Relaxed structures: amorphous SiO2/HfO2 with an oxide layer of 75% Nd and 25% Ti

Each slab has the added oxide between SiO2 below and HfO2 above. Learned potentials melted, quenched and relaxed it. DFT then relaxed only its middle, for up to 12 steps.

A slab (Hf24Nd6O109Si24Ti2), relaxed in r2SCAN:
165
Lattice="10.5 0 0 0 10.5 0 0 0 29" pbc="T T F"
O 6.418 1.572 5.234
O 4.098 6.416 5.235
O 6.151 4.342 5.26
O 1.29 6.825 5.279
O 8.534 3.008 5.407
O 9.166 7.465 5.379
O 7.341 9.453 5.541
O 0.769 2.7 5.806
Si 6.956 3.012 5.803
O 6.619 6.899 5.811
O 4.811 10.078 5.799
O 10.021 4.987 5.869
Si 5.498 5.743 5.867
Si 6.309 0.128 5.993
Si 10.364 6.546 6.009
Si 2.75 7.057 5.974
Si 7.791 7.989 6.094
Si 9.867 3.431 6.214
O 2.774 8.665 6.205
O 2.642 0.963 6.264
Si 3.431 10.082 6.628
Si 2.055 2.389 6.762
O 3.116 3.634 6.782
O 6.863 2.955 7.436
O 5.06 5.32 7.374
O 2.64 6.227 7.368
O 6.517 0.387 7.578
O 10.346 6.828 7.62
Si 3.524 4.917 7.727
O 8.091 8.083 7.701
O 9.66 3.035 7.789
O 3.594 10.123 8.234
O 1.585 2.335 8.32
Si 6.589 1.735 8.464
Si 9.029 7.041 8.541
O 8.13 5.674 8.714
O 5.215 2.369 9.025
Si 0.243 2.963 8.982
O 3.461 4.317 9.247
O 0.544 4.467 9.562
Si 3.746 0.07 9.793
O 7.362 1.285 9.838
O 9.59 7.687 9.882
Si 4.076 2.971 9.974
O 3.233 1.588 10.123
O 5.281 10.237 10.131
O 10.167 2.119 10.248
Si 7.665 5.451 10.265
O 6.422 4.503 10.578
O 7.141 6.901 10.744
O 2.841 9.716 10.845
Si 6.615 0.263 10.912
Si 0.103 4.921 11.055
O 8.973 4.965 11.113
O 7.569 9.448 11.162
Si 10.246 7.738 11.347
O 4.404 3.429 11.507
O 0.645 6.381 11.527
O 0.461 9.145 11.496
Si 0.1 2.188 11.816
Si 7.534 7.998 11.84
O 1.401 1.198 11.947
Si 5.485 4.561 11.94
Si 1.708 10.065 11.939
O 0.608 3.759 12.083
O 4.69 5.981 12.216
O 6.192 0.771 12.354
O 9.023 7.653 12.421
O 6.42 7.846 13.015
O 9.72 1.821 13.074
O 6.445 4.393 13.224
Si 4.999 7.026 13.434
O 1.949 9.887 13.502
O 4.064 8.276 13.757
Nd 5.791 9.94 14.144
Nd 1.796 1.584 14.463
O 3.576 2.93 14.643
O 1.903 6.425 14.693
O 8.181 9.63 14.693
O 5.21 6.24 14.832
Ti 6.891 4.984 14.953
O 6.476 1.315 15.137
Nd 8.671 1.683 15.092
O 8.401 3.998 15.094
Nd 10.222 5.6 15.061
O 8.027 6.602 15.081
Nd 2.303 8.584 15.343
O 3.757 0.357 15.405
Nd 3.202 4.916 15.68
O 0.228 0.536 15.788
Ti 8.375 8.328 15.832
Hf 4.831 1.984 15.914
O 0.836 3.648 15.93
O 5.653 3.982 15.939
O 10.365 7.727 16.015
O 6.672 8.485 16.623
O 3.866 8.446 17.313
O 3.788 2.87 17.463
O 1.553 5.747 17.55
O 9.235 2.111 17.556
O 6.821 5.637 17.585
O 9.579 5.554 17.616
O 9.103 9.195 17.581
Hf 10.495 0.34 17.731
O 6.364 2.199 17.737
O 4.244 5.655 17.686
Hf 5.555 7.312 17.794
Hf 0.301 3.755 17.941
O 1.347 9.292 17.902
Hf 0.281 7.349 18.026
Hf 5.613 4.011 18.067
O 1.292 1.776 18.265
Hf 7.881 2.048 19.148
Hf 3.043 8.993 19.072
Hf 2.986 2.263 19.197
Hf 8.195 5.616 19.152
Hf 2.863 5.682 19.203
O 6.96 7.492 19.268
Hf 8.002 9.228 19.296
O 6.907 0.293 19.395
O 1.751 3.972 19.356
O 3.728 0.378 19.488
O 7.03 3.934 19.516
O 1.761 7.381 19.477
O 9.511 0.353 19.623
O 9.522 3.891 19.604
O 4.335 7.417 19.626
O 9.507 7.35 19.611
O 4.284 3.931 19.701
O 3.1 2.143 21.303
O 8.35 2.143 21.306
O 3.1 5.645 21.303
O 8.35 5.643 21.305
O 3.101 9.143 21.303
O 8.35 9.141 21.305
O 0.378 2.14 21.505
O 5.629 2.142 21.501
O 0.378 5.639 21.504
O 5.629 5.641 21.5
O 0.379 9.14 21.502
O 5.628 9.142 21.5
Hf 4.517 0.393 21.787
Hf 9.767 0.388 21.79
Hf 4.517 3.893 21.786
Hf 9.766 3.889 21.791
Hf 4.516 7.392 21.785
Hf 9.766 7.389 21.791
Hf 1.853 2.139 22.89
Hf 7.103 2.14 22.891
Hf 1.854 5.639 22.89
Hf 7.103 5.641 22.891
Hf 1.855 9.138 22.889
Hf 7.102 9.141 22.89
O 0.708 0.388 23.316
O 3.151 0.391 23.26
O 5.957 0.392 23.312
O 8.399 0.39 23.263
O 0.708 3.89 23.318
O 3.149 3.891 23.259
O 5.958 3.893 23.314
O 8.399 3.893 23.264
O 0.71 7.389 23.315
O 3.15 7.392 23.262
O 5.958 7.392 23.312
O 8.399 7.392 23.265

A slab (Hf24Nd6O109Si24Ti2), relaxed in r2SCAN:
165
Lattice="10.5 0 0 0 10.5 0 0 0 29" pbc="T T F"
O 2.559 4.74 5.034
O 4.433 6.752 5.048
O 5.259 4.156 5.104
O 10.474 4.151 5.371
Si 4.066 5.213 5.482
O 2.59 8.597 5.481
O 5.133 9.379 5.544
O 5.955 1.586 5.589
O 7.864 3.404 5.782
O 10.284 9.016 5.759
Si 4.122 8.143 5.887
Si 6.244 3.152 5.968
Si 1.242 4.993 5.986
O 0.971 6.608 6.017
O 7.634 10.082 6.045
Si 6.064 0.06 6.202
Si 1.165 8.214 6.188
Si 9.262 3.897 6.446
Si 8.955 9.348 6.684
O 3.843 5.244 7.081
O 9.126 5.378 7.088
O 8.441 7.936 7.258
O 5.896 3.523 7.514
O 1.379 4.453 7.537
O 4.256 7.725 7.485
O 5.434 0.229 7.702
O 9.848 2.943 7.66
O 1.408 8.662 7.721
O 6.817 6.023 7.862
Si 8.358 6.497 7.938
O 9.446 10.3 7.898
Si 3.867 6.323 8.275
Si 0.545 3.571 8.635
Si 6.134 4.733 8.575
O 2.97 0.423 8.923
Si 4.61 0.269 9.1
O 2.556 6.665 9.099
Si 1.648 8.004 9.221
O 4.872 5.498 9.294
Si 9.084 0.237 9.412
O 1.438 2.477 9.377
O 8.316 1.68 9.463
O 8.641 6.383 9.528
O 0.163 4.745 9.629
O 7.082 4.096 9.738
O 5.243 9.461 9.83
O 0.147 0.328 9.93
Si 1.682 0.956 9.853
O 0.29 7.462 9.864
O 5.007 1.532 10.08
Si 10.062 6.088 10.248
O 8.002 9.773 10.18
O 2.272 8.88 10.429
Si 7.89 2.875 10.458
Si 6.525 9.337 10.867
O 9.234 3.322 11.205
O 2.157 0.739 11.403
O 6.563 7.892 11.466
Si 5.562 1.519 11.616
O 6.916 2.401 11.655
O 10.083 5.777 11.831
Si 2.047 9.665 11.876
O 6.083 0.008 11.986
O 3.996 5.087 12.432
Nd 6.214 5.886 12.417
O 0.546 9.329 12.416
Si 9.427 4.388 12.474
O 4.587 2.057 12.774
O 3.155 9.234 12.95
O 7.993 4.742 13.01
O 10.363 3.522 13.459
Nd 2.6 6.795 13.518
O 8.71 8.827 13.524
Ti 4.057 3.759 13.798
Si 10.345 8.764 13.823
Nd 9.267 1.354 14.027
O 0.527 7.381 14.204
O 2.434 4.602 14.402
O 5.458 4.643 14.433
O 6.592 7.15 14.398
Nd 4.555 0.213 14.498
Si 7.53 8.487 14.674
O 6.57 9.745 14.861
O 0.064 9.993 14.875
O 7.834 2.044 15.324
O 3.839 2.443 15.321
Hf 0.858 3.853 15.336
O 3.738 7.119 15.383
O 0.541 1.902 15.483
O 9.819 5.024 15.693
O 8.49 8.027 15.921
Hf 5.471 6.154 15.962
O 3.055 9.974 16.02
Hf 1.163 0.168 16.523
Ti 8.961 6.362 16.533
O 7.343 5.653 16.874
O 5.091 4.459 16.991
Nd 7.335 3.273 17.075
O 1.728 3.722 17.155
O 1.109 8.781 17.183
Hf 3.269 8.178 17.281
Hf 3.793 2.951 17.378
O 5.091 7.26 17.578
O 5.471 1.837 17.876
O 10.22 0.833 17.973
O 2.317 1.35 18.044
O 9.749 6.318 18.156
O 2.213 6.764 18.297
O 9.306 3.583 18.465
Hf 0.619 2.672 18.602
O 3.508 9.363 18.826
Hf 0.382 7.94 18.861
O 9.128 8.882 19.012
O 3.643 4.009 19.125
Nd 5.88 5.775 19.399
O 6.716 3.633 19.453
Hf 9.574 0.056 19.819
Hf 6.014 1.887 19.814
Hf 2.56 0.193 19.856
Hf 9.502 5.146 19.877
Hf 2.483 5.437 19.852
O 0.852 4.1 19.951
O 0.923 9.444 20.035
O 7.809 1.101 20.207
O 0.744 1.434 20.299
O 7.905 6.279 20.306
O 4.154 1.358 20.387
O 0.587 6.539 20.364
O 4.058 6.529 20.415
O 2.485 0.026 22.003
O 5.983 0.026 22.003
O 9.486 0.026 22.003
O 2.483 5.277 22.001
O 5.984 5.277 22.001
O 9.485 5.277 22
O 2.484 2.551 22.195
O 5.984 2.552 22.197
O 9.482 2.552 22.195
O 2.483 7.803 22.193
O 5.984 7.803 22.196
O 9.483 7.802 22.195
Hf 0.732 1.437 22.485
Hf 4.233 1.437 22.486
Hf 7.733 1.437 22.486
Hf 0.733 6.687 22.483
Hf 4.233 6.688 22.483
Hf 7.733 6.688 22.484
Hf 2.484 4.023 23.584
Hf 5.984 4.024 23.584
Hf 9.484 4.024 23.584
Hf 2.484 9.273 23.585
Hf 5.985 9.273 23.586
Hf 9.485 9.273 23.586
O 0.734 0.068 23.96
O 4.234 0.067 23.961
O 7.733 0.066 23.96
O 0.733 2.876 24.007
O 4.234 2.876 24.01
O 7.733 2.875 24.013
O 0.733 5.317 23.958
O 4.233 5.317 23.958
O 7.735 5.317 23.957
O 0.734 8.125 24.009
O 4.233 8.125 24.009
O 7.734 8.125 24.011

A slab (Hf24Nd6O109Si24Ti2), relaxed in r2SCAN:
165
Lattice="10.5 0 0 0 10.5 0 0 0 29" pbc="T T F"
O 8.712 0.802 5.171
O 3.571 0.845 5.338
O 0.924 1.578 5.285
O 3.072 6.178 5.326
O 9.361 3.34 5.413
O 2.744 3.464 5.426
O 8.337 8.736 5.612
O 6.132 10.405 5.569
O 0.664 5.128 5.734
Si 9.87 1.815 5.75
O 8.807 6.131 5.822
O 4.128 8.732 5.796
Si 2.43 1.911 5.854
Si 7.721 10.218 5.914
Si 2.249 4.91 5.975
Si 4.583 10.281 6.096
Si 9.651 4.77 6.156
Si 3.612 7.319 6.383
Si 8.448 7.494 6.652
O 4.711 6.505 7.261
O 7.008 7.413 7.346
O 9.931 1.533 7.354
O 2.352 7.602 7.392
O 2.51 1.845 7.482
O 7.852 10.403 7.527
O 2.392 4.998 7.6
O 4.439 0.126 7.698
O 9.295 4.494 7.729
O 9.434 7.773 7.93
O 7.606 2.42 8.023
O 6.715 4.896 8.111
Si 6.062 6.389 8.121
Si 8.604 1.15 8.207
Si 2.115 6.365 8.431
Si 3.667 1.329 8.5
Si 7.96 3.932 8.481
O 4.771 2.489 8.876
O 0.755 6.534 9.182
Si 9.904 7.354 9.385
O 3.226 6.409 9.601
O 8.996 0.926 9.736
O 6.042 6.834 9.683
O 3.087 0.626 9.865
O 8.39 3.854 10.037
O 9.01 6.224 10.101
Si 4.504 3.164 10.418
O 10.09 8.576 10.4
O 5.376 4.503 10.553
O 0.493 4.266 10.7
Si 9.475 4.799 10.756
O 3.005 3.582 10.96
Si 5.677 6.016 11.031
O 2.631 8.612 10.988
O 6.953 0.059 11.127
Si 3.072 7.071 11.065
Si 8.382 0.872 11.235
Si 2.943 10.228 11.267
O 5.264 2.096 11.399
Si 1.773 4.379 11.744
O 4.51 6.845 11.765
O 2.067 6.058 11.904
O 4.454 10.142 11.924
Si 5.709 0.612 11.995
O 8.159 2.252 11.995
Si 9.717 8.816 11.969
O 9.413 10.411 12.074
O 6.8 5.816 12.182
O 1.91 0.341 12.282
O 9.238 5.145 12.349
O 8.42 7.863 12.305
Si 8.182 6.349 12.814
Ti 6.571 3.003 13.079
O 0.313 8.464 13.069
O 1.348 3.959 13.225
O 6.259 1.09 13.466
O 5.047 3.716 13.548
Nd 0.652 0.274 14.215
O 7.679 3.217 14.432
O 8.382 6.243 14.394
Nd 1.684 7.144 14.383
Nd 9.875 4.122 14.622
O 3.824 7.556 14.619
O 8.719 10.078 14.663
Hf 7.807 1.186 15.279
O 9.747 1.93 15.353
O 2.218 1.58 15.473
Nd 3.999 3.068 15.48
O 0.611 5.716 15.694
Ti 5.179 7.332 15.689
Nd 8.757 8.088 15.668
O 0.805 8.894 15.713
O 6.417 8.721 15.799
O 5.692 5.631 15.921
O 5.946 1.915 15.957
O 7.643 0.403 17.287
Nd 0.897 2.097 17.278
O 2.336 4.032 17.32
O 10.06 3.977 17.467
O 4.777 7.582 17.519
O 10.343 0.067 17.623
O 7.429 3.74 17.623
O 2.151 7.19 17.558
O 7.388 7.199 17.635
O 10.012 7.315 17.602
O 4.895 3.676 17.676
O 5.016 0.247 17.767
Hf 0.965 5.512 17.783
Hf 0.882 8.83 17.786
Hf 6.294 5.383 17.89
Hf 6.253 9.115 17.89
Hf 6.243 2.033 17.961
O 2.568 1.908 18.926
O 2.504 9.243 18.956
Hf 9.003 0.313 19.13
Hf 8.885 3.744 19.136
Hf 3.489 3.776 19.107
Hf 3.535 7.275 19.121
Hf 8.774 7.228 19.216
O 7.758 9.125 19.242
Hf 3.718 0.318 19.257
O 7.752 1.943 19.356
O 2.428 5.511 19.395
O 7.715 5.468 19.437
O 4.959 5.609 19.463
O 10.239 2.054 19.57
O 10.25 5.555 19.559
O 10.28 8.944 19.625
O 5.005 8.95 19.64
O 5.005 2.048 19.665
O 3.849 0.278 21.273
O 9.101 0.273 21.272
O 3.849 3.766 21.264
O 9.104 3.784 21.264
O 3.855 7.255 21.27
O 9.107 7.284 21.262
O 1.127 0.275 21.478
O 6.373 0.276 21.468
O 1.126 3.777 21.466
O 6.378 3.775 21.452
O 1.134 7.278 21.462
O 6.38 7.271 21.453
Hf 0.014 5.53 21.749
Hf 5.258 5.522 21.748
Hf 0.015 2.027 21.756
Hf 5.257 2.027 21.754
Hf 0.014 9.025 21.761
Hf 5.266 9.021 21.751
Hf 7.843 3.779 22.844
Hf 7.848 7.275 22.844
Hf 2.599 0.273 22.861
Hf 7.846 0.277 22.852
Hf 2.598 3.773 22.853
Hf 2.598 7.269 22.855
O 3.888 2.026 23.23
O 9.134 2.033 23.218
O 3.888 5.513 23.224
O 9.135 5.534 23.215
O 3.89 9.017 23.218
O 9.138 9.026 23.228
O 1.447 2.028 23.286
O 6.695 2.032 23.277
O 1.445 5.527 23.282
O 6.693 5.526 23.273
O 1.449 9.019 23.292
O 6.699 9.023 23.276

A slab (Hf24Nd6O109Si24Ti2), relaxed in r2SCAN:
165
Lattice="10.5 0 0 0 10.5 0 0 0 29" pbc="T T F"
O 4.519 5.859 5.003
O 6.736 7.377 5.142
O 4.384 8.617 5.105
O 4.951 3.143 5.338
O 5.227 0.574 5.54
O 8.844 5.83 5.481
Si 5.155 7.275 5.526
O 8.979 3.137 5.679
O 2.621 10.382 5.792
O 0.638 4.596 5.937
Si 4.517 4.554 5.994
Si 4.161 9.939 6.011
Si 8.043 7.101 6.077
O 9.036 8.365 6.139
O 8.569 0.456 6.186
O 1.422 2.11 6.247
Si 9.541 4.578 6.196
Si 5.426 1.963 6.355
Si 8.461 1.982 6.701
O 3.075 4.313 6.688
Si 1.598 0.597 6.828
Si 1.624 3.633 6.801
O 6.899 2.22 6.92
Si 9.264 9.726 6.976
O 0.322 10.137 7.02
O 5.689 4.797 7.101
O 5.017 7.252 7.153
O 7.51 6.721 7.575
O 4.508 1.939 7.709
O 4.37 9.854 7.651
O 9.303 4.631 7.83
Si 6.006 6.187 7.874
O 9.339 2.092 8.083
O 2.257 0.732 8.306
O 1.1 3.578 8.354
O 8.564 9.489 8.443
Si 3.866 0.668 8.492
Si 10.008 3.449 8.715
O 5.907 6.034 9.474
O 4.356 0.592 10.001
Si 8.13 9.477 10.01
O 9.647 3.689 10.234
O 7.263 0.326 10.323
O 7.202 8.178 10.282
Si 6.449 6.852 10.775
Ti 5.765 1.052 11.006
O 9.335 9.429 11.08
O 5.671 2.879 11.326
O 5.125 7.272 11.611
Si 10.224 4.159 11.664
O 0.132 5.733 11.669
O 7.387 5.93 11.729
O 2.506 6.651 11.749
O 0.931 3.137 11.961
O 2.862 1.302 12.299
O 0.401 0.528 12.411
Si 3.95 6.54 12.427
Si 1.075 6.731 12.543
O 0.741 8.36 12.511
Si 10.113 9.597 12.498
O 5.32 0.405 12.623
O 4.297 4.944 12.567
Si 1.363 1.783 12.742
Si 5.274 3.658 12.67
O 8.997 4.025 12.704
Si 7.851 5.113 13.07
Si 4.022 1.054 13.405
O 6.557 4.19 13.518
O 4.586 2.608 13.757
O 3.792 7.341 13.854
O 9.402 9.498 13.915
O 1.134 6.377 14.105
O 1.496 2.203 14.275
O 8.343 6.051 14.271
O 3.616 0.156 14.66
Nd 1.559 8.744 15.016
O 5.638 6.324 15.337
Si 4.134 6.855 15.387
Nd 5.014 3.972 15.814
O 3.279 5.529 15.763
O 0.757 0.11 15.936
O 7.07 0.996 16.106
Ti 1.61 1.745 16.074
Hf 7.543 6.313 16.082
Nd 8.881 10.138 16.151
Nd 1.075 5.295 16.32
O 3.672 8.103 16.311
O 7.146 4.436 16.43
O 0.182 7.64 16.439
Nd 5.28 10.223 16.354
O 3.319 2.484 16.468
O 0.397 2.98 16.539
O 7.102 8.388 16.485
O 8.533 6.523 17.915
Nd 7.237 2.557 18.008
O 9.18 1.205 18.094
O 5.109 1.25 18.143
O 1.802 1.347 18.213
O 5.059 3.926 18.166
O 1.903 6.566 18.194
O 5.373 6.657 18.221
O 9.113 3.938 18.345
O 1.879 9.098 18.326
O 1.837 3.982 18.387
O 8.907 9.107 18.361
O 5.302 9.184 18.423
Hf 0.17 7.886 18.493
Hf 3.526 2.55 18.621
Hf 3.605 7.791 18.635
Hf 7.047 7.914 18.649
Hf 0.129 2.609 18.686
O 7.143 1.053 19.838
Hf 5.373 5.193 19.776
Hf 8.768 5.204 19.824
O 0.004 6.337 19.784
Hf 8.898 0.044 19.863
Hf 5.362 0.11 19.924
Hf 1.842 5.271 19.926
Hf 1.837 10.46 19.859
O 3.619 6.319 20.025
O 7.1 6.381 20.008
O 0.135 1.101 20.14
O 3.552 1.08 20.087
O 7.058 3.906 20.185
O 0.136 9.096 20.235
O 3.596 3.838 20.279
O 0.151 3.881 20.335
O 3.575 9.067 20.254
O 7.109 9.13 20.272
O 5.349 2.15 21.911
O 8.843 2.15 21.911
O 1.856 2.152 21.909
O 1.853 7.408 21.885
O 5.346 7.403 21.889
O 8.845 7.405 21.886
O 1.853 4.678 22.095
O 5.348 4.676 22.105
O 8.849 4.675 22.1
O 1.855 9.935 22.083
O 5.358 9.933 22.086
O 8.853 9.933 22.084
Hf 0.101 3.564 22.392
Hf 3.6 3.561 22.397
Hf 7.098 3.562 22.398
Hf 0.104 8.818 22.363
Hf 3.605 8.816 22.364
Hf 7.103 8.815 22.367
Hf 1.856 0.894 23.487
Hf 5.356 0.894 23.49
Hf 8.853 0.894 23.489
Hf 1.852 6.156 23.474
Hf 5.349 6.156 23.481
Hf 8.85 6.156 23.476
O 0.1 7.448 23.835
O 3.598 7.448 23.842
O 7.098 7.449 23.843
O 0.102 2.189 23.862
O 3.602 2.188 23.871
O 7.098 2.19 23.872
O 0.103 5.009 23.91
O 3.597 5.006 23.917
O 7.101 5.009 23.915
O 0.105 10.246 23.901
O 3.606 10.244 23.901
O 7.107 10.245 23.906

A slab (Hf24Nd6O109Si24Ti2), relaxed in r2SCAN:
165
Lattice="10.5 0 0 0 10.5 0 0 0 29" pbc="T T F"
O 7.79 6.24 5.127
O 10.41 6.859 5.117
O 4.939 6.402 5.179
O 6.233 4.165 5.352
O 9.533 4.225 5.458
O 2.525 7.428 5.502
O 0.733 9.463 5.489
O 2.498 0.951 5.667
O 7.831 2.153 5.749
Si 6.339 5.727 5.682
Si 9.263 5.832 5.71
O 10.414 1.648 5.774
Si 0.988 7.881 5.838
O 5.089 1.95 5.911
Si 1.001 0.464 6.115
Si 6.422 2.822 6.22
Si 9.294 2.764 6.183
Si 3.802 6.824 6.294
Si 3.625 1.691 6.579
O 2.949 3.075 7.066
O 3.467 5.588 7.328
O 6.349 5.993 7.289
O 9.305 6.053 7.334
O 4.55 7.909 7.259
O 0.857 7.606 7.44
O 0.977 0.293 7.721
O 1.061 4.887 7.677
O 3.947 0.714 7.812
O 9.174 3.035 7.807
O 6.599 3.22 7.807
O 7.126 8.416 7.764
Si 2.572 4.368 7.94
Si 5.906 7.375 7.994
Si 0.24 6.236 8.07
O 9.079 9.995 8.453
O 6.504 0.295 8.557
Si 7.905 3.385 8.784
Si 7.565 9.588 8.783
Si 4.958 0.448 9.024
Si 0.034 10.47 8.969
O 2.778 4.283 9.525
O 5.501 6.916 9.498
O 0.005 6.403 9.636
O 0.129 1.318 9.837
O 7.718 4.704 9.756
O 4.438 9.601 9.779
O 0.677 9.349 9.924
O 8.228 2.283 9.967
O 4.865 1.614 10.165
O 7.568 9.034 10.296
O 10.331 3.845 10.399
Si 9.726 2.346 10.644
Si 0.012 5.371 10.863
Si 5.269 6.583 11.039
Si 2.763 4.596 11.129
Si 4.074 9.184 11.291
Si 7.756 4.883 11.4
O 4.087 5.549 11.364
O 2.616 8.549 11.416
Si 1.108 9.157 11.457
O 1.448 5.576 11.584
Si 5.175 1.337 11.725
O 6.676 6.083 11.721
O 9.178 5.732 11.778
O 5.095 8.025 11.812
O 2.534 3.285 11.946
O 6.683 0.823 11.985
O 9.729 2.008 12.21
O 0.036 8.208 12.222
O 4.294 0.004 12.258
O 7.583 3.636 12.346
Nd 8.106 8.254 12.321
O 1.144 10.438 12.475
O 4.883 2.617 12.623
Hf 7.935 1.724 13.178
O 8.62 10.351 13.526
Nd 1.48 2.291 13.686
Hf 0.091 9.626 14.055
Si 5.074 2.919 14.221
O 0.261 3.946 14.217
Nd 0.487 6.113 14.202
O 6.819 7.762 14.328
O 5.226 4.53 14.485
O 9.377 8.018 14.469
O 6.39 1.979 14.574
O 4.349 7.595 14.706
Nd 5.474 9.631 14.731
O 1.512 8.403 14.849
O 3.698 2.523 14.99
Ti 5.657 6.282 15.025
O 0.468 0.648 15.207
O 2.423 5.833 15.361
O 7.418 5.799 15.751
Hf 2.813 7.68 16.116
Hf 8.251 7.691 16.07
O 10.021 6.426 16.387
O 6.899 9.383 16.42
O 4.056 9.456 16.473
Nd 3.54 4.309 16.661
O 5.129 6.125 16.773
Nd 0.247 0.228 17.491
O 5.681 3.543 17.464
O 1.469 3.739 17.502
O 9.15 9.016 17.479
O 8.647 1.319 17.573
Hf 7.046 5.071 17.631
O 1.912 9.037 17.573
O 8.898 4.198 17.733
Hf 0.213 5.309 17.851
O 2.256 6.474 17.921
Hf 7.2 0.05 18.079
O 2.474 1.179 18.15
Ti 3.596 10.246 18.076
O 7.754 6.864 18.168
O 5.212 0.758 18.259
Hf 5.526 2.648 19.246
Hf 8.883 2.684 19.172
O 0.081 1.601 19.318
Hf 1.733 2.761 19.258
O 0.026 6.738 19.262
Hf 1.747 7.95 19.255
Hf 8.951 8.063 19.265
O 3.652 3.57 19.503
O 7.21 1.575 19.581
O 7.034 4.139 19.614
O 3.457 9.246 19.615
O 7.394 9.355 19.634
O 0.154 4.102 19.703
O 0.177 9.261 19.68
O 1.891 2.854 21.344
O 5.389 2.853 21.344
O 8.89 2.853 21.345
O 1.888 8.103 21.345
O 5.39 8.103 21.347
O 8.89 8.103 21.347
O 1.891 0.129 21.54
O 5.392 0.128 21.54
O 8.889 0.127 21.545
O 1.893 5.379 21.537
O 5.389 5.378 21.541
O 8.891 5.376 21.544
Hf 0.141 4.265 21.828
Hf 3.641 4.264 21.829
Hf 7.139 4.265 21.829
Hf 0.141 9.514 21.832
Hf 3.64 9.515 21.829
Hf 7.14 9.514 21.834
Hf 1.892 1.601 22.927
Hf 5.391 1.599 22.927
Hf 8.89 1.599 22.929
Hf 1.892 6.848 22.927
Hf 5.39 6.849 22.93
Hf 8.891 6.849 22.93
O 0.141 2.891 23.298
O 3.64 2.892 23.3
O 7.136 2.891 23.3
O 0.141 8.139 23.302
O 3.636 8.142 23.299
O 7.14 8.142 23.305
O 0.141 0.452 23.354
O 3.642 0.452 23.354
O 7.139 0.452 23.358
O 0.143 5.699 23.353
O 3.641 5.701 23.356
O 7.139 5.702 23.354
